Relaxed crystal structures

ZrSiP (Pnma), relaxed in PBEsol:
{"group": "Pnma", "cell": {"a": 6.219, "b": 3.441, "c": 9.176}, "sites": [["Zr", "4c", 0.1952, 0.25, 0.3494], ["P", "4c", 0.1443, 0.25, 0.6556], ["Si", "4c", 0.1208, 0.25, 0.0497]]}

ZrGeSb (Pnma), relaxed in r2SCAN:
{"group": "Pnma", "cell": {"a": 6.99, "b": 3.813, "c": 9.629}, "sites": [["Zr", "4c", 0.2436, 0.25, 0.3354], ["Sb", "4c", 0.09, 0.25, 0.6363], ["Ge", "4c", 0.1147, 0.25, 0.0408]]}

ZrAlSb (Pnma), relaxed in PBEsol:
{"group": "Pnma", "cell": {"a": 6.589, "b": 3.909, "c": 9.625}, "sites": [["Zr", "4c", 0.1735, 0.25, 0.3729], ["Sb", "4c", 0.149, 0.25, 0.6818], ["Al", "4c", 0.1128, 0.25, 0.0551]]}

MgZrSi (Pnma), relaxed in PBEsol:
{"group": "Pnma", "cell": {"a": 6.75, "b": 3.884, "c": 8.251}, "sites": [["Zr", "4c", 0.0338, 0.25, 0.1666], ["Mg", "4c", 0.1441, 0.25, 0.5593], ["Si", "4c", 0.2534, 0.25, 0.8604]]}

ZrGeSb (Pnma), relaxed in PBEsol:
{"group": "Pnma", "cell": {"a": 6.934, "b": 3.77, "c": 9.515}, "sites": [["Zr", "4c", 0.245, 0.25, 0.3341], ["Sb", "4c", 0.0858, 0.25, 0.6348], ["Ge", "4c", 0.1162, 0.25, 0.0409]]}
